Relaxed structures: P212121 BaGeO3(001) on P63mc InN(10-10)

3 cells of BaGeO3(001) on 4 of InN(10-10), with [010] along [0001]; the film is strained by +2.8% and +0.4% in the plane and −1.2% along its normal. The learned potential PET-MAD placed the film on the substrate, for up to three pairs of terminations. DFT then relaxed up to 6 Å on each side of the interface, with the rest of the substrate held and the rest of the film rigid, and the same atoms of each slab alone.

The interface (18 Ba, 18 Ge, 64 In, 64 N and 54 O atoms), relaxed in r2SCAN+rVV10:
218
Lattice="0 5.723 0 -14.1617 0 0 0 0 56" pbc="T T F"
N -12.393 3.538 7.307
N -8.852 3.538 7.307
N -5.312 3.538 7.307
N -1.771 3.538 7.307
In -12.393 5.551 7.595
In -8.853 5.551 7.595
In -5.313 5.551 7.595
In -1.772 5.551 7.595
In -10.621 2.881 8.237
In -7.081 2.881 8.237
In -3.541 2.881 8.237
In 0 2.881 8.237
N -10.623 0.724 8.321
N -7.083 0.724 8.321
N -3.542 0.724 8.321
N -0.002 0.724 8.321
N -10.622 3.559 10.355
N -7.081 3.559 10.355
N -3.541 3.559 10.355
N -0.001 3.559 10.355
In -10.622 5.714 10.423
In -7.082 5.714 10.423
In -3.542 5.714 10.423
In -0.001 5.714 10.423
N -12.393 0.715 11.383
N -8.852 0.715 11.383
N -5.312 0.715 11.383
N -1.772 0.715 11.383
In -12.392 2.888 11.372
In -8.851 2.888 11.372
In -5.311 2.888 11.372
In -1.771 2.888 11.372
In -12.391 0.011 13.428
In -8.851 0.011 13.428
In -5.311 0.011 13.428
In -1.77 0.011 13.428
N -12.391 3.566 13.428
N -8.851 3.566 13.428
N -5.311 3.566 13.428
N -1.77 3.566 13.428
N -10.621 0.705 14.45
N -7.081 0.705 14.45
N -3.54 0.705 14.45
N 0 0.705 14.45
In -10.621 2.872 14.45
In -7.081 2.872 14.45
In -3.54 2.872 14.45
In 0 2.872 14.45
In -10.621 0.011 16.494
In -7.081 0.011 16.494
In -3.54 0.011 16.494
In 0 0.011 16.494
N -10.621 3.566 16.494
N -7.081 3.566 16.494
N -3.54 3.566 16.494
N 0 3.566 16.494
N -12.391 0.705 17.516
N -8.851 0.705 17.516
N -5.311 0.705 17.516
N -1.77 0.705 17.516
In -12.391 2.872 17.516
In -8.851 2.872 17.516
In -5.311 2.872 17.516
In -1.77 2.872 17.516
In -12.391 0.011 19.56
In -8.851 0.011 19.56
In -5.311 0.011 19.56
In -1.77 0.011 19.56
N -12.391 3.566 19.56
N -8.851 3.566 19.56
N -5.311 3.566 19.56
N -1.77 3.566 19.56
N -10.621 0.705 20.582
N -7.081 0.705 20.582
N -3.54 0.705 20.582
N 0 0.705 20.582
In -10.621 2.872 20.582
In -7.081 2.872 20.582
In -3.54 2.872 20.582
In 0 2.872 20.582
In -10.621 0.011 22.626
In -7.081 0.011 22.626
In -3.54 0.011 22.626
In 0 0.011 22.626
N -10.621 3.566 22.626
N -7.081 3.566 22.626
N -3.54 3.566 22.626
N 0 3.566 22.626
N -12.391 0.705 23.648
N -8.851 0.705 23.648
N -5.311 0.705 23.648
N -1.77 0.705 23.648
In -12.391 2.872 23.648
In -8.851 2.872 23.648
In -5.311 2.872 23.648
In -1.77 2.872 23.648
In -12.394 0.017 25.708
In -8.849 0.022 25.69
In -5.301 0.019 25.687
In -1.772 0.02 25.7
N -12.395 3.571 25.674
N -8.821 3.579 25.684
N -5.299 3.569 25.718
N -1.796 3.574 25.688
In -10.602 2.863 26.626
In -0.02 2.856 26.638
N -10.615 0.702 26.716
N -7.075 0.722 26.672
N -3.541 0.711 26.705
N -0.003 0.695 26.728
In -7.072 2.884 26.743
In -3.534 2.876 26.762
In -7.048 0.047 28.724
N -14.155 3.566 28.684
N -10.626 3.583 28.666
In -10.549 0.015 28.801
In -3.584 0.03 28.769
N -7.107 3.586 28.828
In -0.049 5.722 28.819
N -3.491 3.567 28.853
In -12.382 2.702 29.412
In -1.681 2.749 29.732
In -8.921 2.776 29.686
In -5.309 2.776 29.731
N -12.381 0.663 29.767
N -8.787 0.674 29.817
N -5.329 0.664 29.831
N -1.818 0.65 29.818
O -9.774 3.527 31.563
O -0.809 3.482 31.618
O -5.309 3.569 31.742
Ba -7.426 5.479 32.132
Ba -2.824 5.467 32.202
Ba -12.164 5.505 32.281
Ge -0.268 2.505 32.946
O -9.919 0.845 33.022
O -0.459 0.792 32.988
Ge -9.562 2.529 32.967
O -5.212 0.823 33.094
Ge -4.931 2.518 33.067
O -12.643 2.789 33.152
O -7.795 2.668 33.293
O -3.149 2.685 33.285
O -10.253 3.266 34.443
O -0.781 3.142 34.546
O -5.481 3.18 34.642
Ge -12.029 3.235 34.821
Ge -7.269 3.229 34.927
Ge -2.552 3.214 34.91
O -12.346 4.905 35.091
O -7.6 4.908 35.093
O -2.863 4.896 35.105
Ba -9.882 0.369 35.733
Ba -0.456 0.379 35.734
Ba -5.16 0.365 35.762
O -12.308 2.075 36.057
O -7.644 2.087 36.157
O -2.868 2.069 36.154
O -10.067 4.821 38.046
O -5.346 4.821 38.046
O -0.626 4.821 38.046
Ba -12.51 3.138 38.53
Ba -7.789 3.138 38.53
Ba -3.069 3.138 38.53
O -10.09 1.919 39.154
O -5.37 1.919 39.154
O -0.649 1.919 39.154
Ge -10.391 0.222 39.313
Ge -5.67 0.222 39.313
Ge -0.949 0.222 39.313
O -12.172 0.116 39.628
O -7.451 0.116 39.628
O -2.731 0.116 39.628
O -9.811 5.405 40.936
O -5.091 5.405 40.936
O -0.37 5.405 40.936
Ge -12.752 5.3 41.252
Ge -8.031 5.3 41.252
Ge -3.311 5.3 41.252
O -12.449 3.603 41.411
O -7.728 3.603 41.411
O -3.008 3.603 41.411
Ba -10.148 2.384 42.035
Ba -5.427 2.384 42.035
Ba -0.707 2.384 42.035
O -12.428 0.701 42.518
O -7.708 0.701 42.518
O -2.987 0.701 42.518
O -10.012 3.56 44.369
O -5.291 3.56 44.369
O -0.571 3.56 44.369
Ba -12.225 5.272 44.876
Ba -7.504 5.272 44.876
Ba -2.784 5.272 44.876
O -9.934 0.779 45.572
O -5.213 0.779 45.572
O -0.493 0.779 45.572
Ge -9.633 2.489 45.659
Ge -4.913 2.489 45.659
Ge -0.192 2.489 45.659
O -12.573 2.625 45.902
O -7.852 2.625 45.902
O -3.132 2.625 45.902
O -10.213 3.027 47.274
O -5.492 3.027 47.274
O -0.772 3.027 47.274
Ge -12.017 3.031 47.596
Ge -7.296 3.031 47.596
Ge -2.576 3.031 47.596
O -12.322 4.716 47.795
O -7.602 4.716 47.795
O -2.881 4.716 47.795
Ba -9.878 0.291 48.285
Ba -5.158 0.291 48.285
Ba -0.437 0.291 48.285
O -12.324 1.744 48.669
O -7.604 1.744 48.669
O -2.883 1.744 48.669

The strained slab of P212121 BaGeO3(001) alone (18 Ba, 18 Ge and 54 O atoms), relaxed in r2SCAN+rVV10:
90
Lattice="0 5.723 0 -14.1617 0 0 0 0 30.24" pbc="T T F"
O -9.941 3.773 6.715
O -5.22 3.773 6.715
O -0.499 3.773 6.716
Ba -12.215 5.263 7.13
Ba -7.495 5.263 7.13
Ba -2.774 5.263 7.13
O -9.932 0.818 7.625
O -5.213 0.818 7.625
O -0.492 0.818 7.625
Ge -9.629 2.507 7.812
Ge -4.909 2.507 7.812
Ge -0.188 2.507 7.812
O -12.547 2.523 8.136
O -7.826 2.525 8.135
O -3.106 2.524 8.136
O -10.182 2.93 9.498
O -5.462 2.931 9.498
O -0.742 2.93 9.498
Ge -11.963 3.061 9.751
Ge -7.243 3.062 9.751
Ge -2.523 3.062 9.751
O -12.268 4.769 9.838
O -7.547 4.77 9.839
O -2.826 4.77 9.838
Ba -9.833 0.281 10.531
Ba -5.113 0.281 10.531
Ba -0.392 0.28 10.531
O -12.337 1.978 11.034
O -7.617 1.979 11.033
O -2.897 1.979 11.034
O -10.042 4.845 12.884
O -5.321 4.845 12.884
O -0.601 4.845 12.884
Ba -12.485 3.161 13.367
Ba -7.764 3.161 13.367
Ba -3.044 3.161 13.367
O -10.065 1.942 13.992
O -5.344 1.942 13.992
O -0.624 1.942 13.992
Ge -10.366 0.246 14.15
Ge -5.645 0.246 14.15
Ge -0.924 0.246 14.15
O -12.146 0.14 14.466
O -7.426 0.14 14.466
O -2.705 0.14 14.466
O -9.786 5.428 15.774
O -5.066 5.428 15.774
O -0.345 5.428 15.774
Ge -12.727 5.324 16.089
Ge -8.006 5.324 16.089
Ge -3.285 5.324 16.089
O -12.424 3.627 16.249
O -7.703 3.627 16.249
O -2.983 3.627 16.249
Ba -10.123 2.407 16.872
Ba -5.402 2.407 16.872
Ba -0.681 2.407 16.872
O -12.403 0.724 17.356
O -7.683 0.724 17.356
O -2.962 0.724 17.356
O -9.987 3.584 19.207
O -5.266 3.584 19.207
O -0.546 3.584 19.207
Ba -12.2 5.295 19.714
Ba -7.479 5.295 19.714
Ba -2.759 5.295 19.714
O -9.909 0.802 20.41
O -5.188 0.802 20.41
O -0.468 0.802 20.41
Ge -9.608 2.512 20.497
Ge -4.888 2.512 20.497
Ge -0.167 2.512 20.497
O -12.548 2.648 20.74
O -7.827 2.648 20.74
O -3.107 2.648 20.74
O -10.188 3.05 22.112
O -5.467 3.05 22.112
O -0.747 3.05 22.112
Ge -11.992 3.055 22.433
Ge -7.271 3.055 22.433
Ge -2.551 3.055 22.433
O -12.297 4.74 22.633
O -7.577 4.74 22.633
O -2.856 4.74 22.633
Ba -9.853 0.314 23.123
Ba -5.133 0.314 23.123
Ba -0.412 0.314 23.123
O -12.299 1.767 23.507
O -7.579 1.767 23.507
O -2.858 1.767 23.507
